Relaxed structures: WSe2 on Mo0.75W0.25S2

In the stack, the two sheets are strained by up to about 3% to share a cell.

The stack (Mo21S56Se50W32), relaxed in r2SCAN+rVV10:
159
Lattice="16.6616 0 0 8.3308 14.4294 0 0 0 23.9487" pbc="T T F"
S 3.572 0.688 6.993
S 11.9 0.686 6.993
S 8.926 1.717 6.992
S 17.255 1.719 6.992
S 5.949 2.746 6.992
S 14.283 2.748 6.992
S 2.976 3.779 6.992
S 11.305 3.78 6.993
S 8.333 4.81 6.991
S 16.661 4.807 6.992
S 5.354 5.842 6.992
S 13.686 5.841 6.992
S 10.711 6.869 6.992
S 19.044 6.872 6.992
S 7.736 7.902 6.991
S 16.065 7.904 6.992
S 13.093 8.932 6.992
S 21.421 8.93 6.992
S 10.114 9.964 6.993
S 18.446 9.963 6.991
S 7.143 10.994 6.993
S 15.471 10.992 6.992
S 12.496 12.025 6.991
S 20.825 12.026 6.992
S 9.52 13.054 6.992
S 17.853 13.056 6.992
S 14.876 14.087 6.993
S 23.208 14.086 6.991
Mo 8.333 0.005 8.559
W 5.355 1.03 8.559
Mo 13.689 1.028 8.558
Mo 2.383 2.066 8.558
Mo 10.705 2.06 8.559
Mo 7.738 3.087 8.558
W 16.067 3.092 8.558
Mo 4.755 4.122 8.558
Mo 13.093 4.128 8.559
Mo 18.451 5.149 8.559
W 10.116 5.152 8.558
Mo 7.142 6.19 8.557
Mo 15.466 6.183 8.559
W 4.165 7.215 8.558
Mo 12.5 7.211 8.559
Mo 9.517 8.244 8.558
Mo 17.853 8.249 8.558
Mo 6.549 9.273 8.559
W 14.875 9.276 8.557
Mo 11.902 10.312 8.559
Mo 20.227 10.305 8.559
W 8.926 11.337 8.559
Mo 17.261 11.333 8.557
Mo 14.276 12.368 8.558
Mo 22.613 12.373 8.559
Mo 11.309 13.395 8.559
W 19.637 13.399 8.559
Mo 24.987 14.428 8.557
S 3.572 0.685 10.127
S 11.9 0.687 10.127
S 8.925 1.717 10.128
S 17.257 1.717 10.119
S 5.947 2.748 10.126
S 14.285 2.751 10.123
S 2.976 3.779 10.128
S 11.304 3.778 10.126
S 8.331 4.809 10.119
S 16.663 4.808 10.126
S 5.354 5.846 10.122
S 13.686 5.841 10.129
S 10.711 6.866 10.125
S 19.043 6.871 10.127
S 7.74 7.903 10.123
S 16.062 7.904 10.123
S 13.091 8.935 10.125
S 21.422 8.93 10.127
S 10.115 9.965 10.128
S 18.445 9.959 10.123
S 7.143 10.995 10.127
S 15.472 10.993 10.118
S 12.496 12.026 10.128
S 20.825 12.026 10.127
S 9.518 13.051 10.124
S 17.856 13.054 10.124
S 14.878 14.088 10.126
S 23.205 14.089 10.122
Se 3.643 2.095 13.621
Se 6.976 2.093 13.622
Se 10.308 2.094 13.621
Se 13.637 2.092 13.624
Se 16.97 2.096 13.627
Se 5.308 4.976 13.624
Se 8.643 4.981 13.628
Se 11.974 4.982 13.621
Se 15.303 4.98 13.621
Se 18.637 4.98 13.621
Se 6.971 7.866 13.625
Se 10.305 7.868 13.623
Se 13.64 7.863 13.622
Se 16.975 7.866 13.624
Se 20.304 7.866 13.621
Se 11.972 10.75 13.621
Se 15.304 10.75 13.628
Se 8.641 10.752 13.621
Se 18.639 10.755 13.625
Se 21.97 10.751 13.621
Se 10.31 13.64 13.624
Se 13.637 13.637 13.622
Se 16.968 13.639 13.623
Se 20.303 13.636 13.621
Se 23.638 13.635 13.626
W 0.311 0.17 15.282
W 3.643 0.171 15.282
W 6.974 0.17 15.281
W 10.307 0.17 15.28
W 13.639 0.169 15.281
W 1.977 3.057 15.281
W 5.309 3.055 15.282
W 8.642 3.055 15.281
W 11.973 3.056 15.281
W 15.305 3.056 15.282
W 3.642 5.942 15.281
W 6.974 5.942 15.282
W 10.308 5.943 15.282
W 13.639 5.942 15.282
W 16.972 5.942 15.281
W 5.308 8.828 15.282
W 8.641 8.828 15.281
W 11.973 8.828 15.281
W 15.306 8.827 15.282
W 18.639 8.828 15.281
W 6.975 11.713 15.282
W 10.307 11.714 15.281
W 13.638 11.714 15.281
W 16.972 11.714 15.282
W 20.305 11.714 15.282
Se 3.643 2.094 16.939
Se 6.975 2.094 16.939
Se 10.307 2.094 16.939
Se 13.64 2.094 16.939
Se 16.972 2.094 16.939
Se 5.309 4.98 16.939
Se 8.641 4.98 16.939
Se 11.973 4.98 16.939
Se 15.306 4.98 16.939
Se 18.638 4.98 16.939
Se 6.975 7.866 16.939
Se 10.307 7.866 16.939
Se 13.64 7.866 16.939
Se 16.972 7.866 16.939
Se 20.304 7.866 16.939
Se 8.641 10.752 16.939
Se 11.974 10.752 16.939
Se 15.306 10.752 16.939
Se 18.638 10.752 16.939
Se 21.971 10.752 16.939
Se 10.307 13.637 16.939
Se 13.64 13.637 16.939
Se 16.972 13.637 16.939
Se 20.304 13.638 16.939
Se 23.637 13.638 16.939
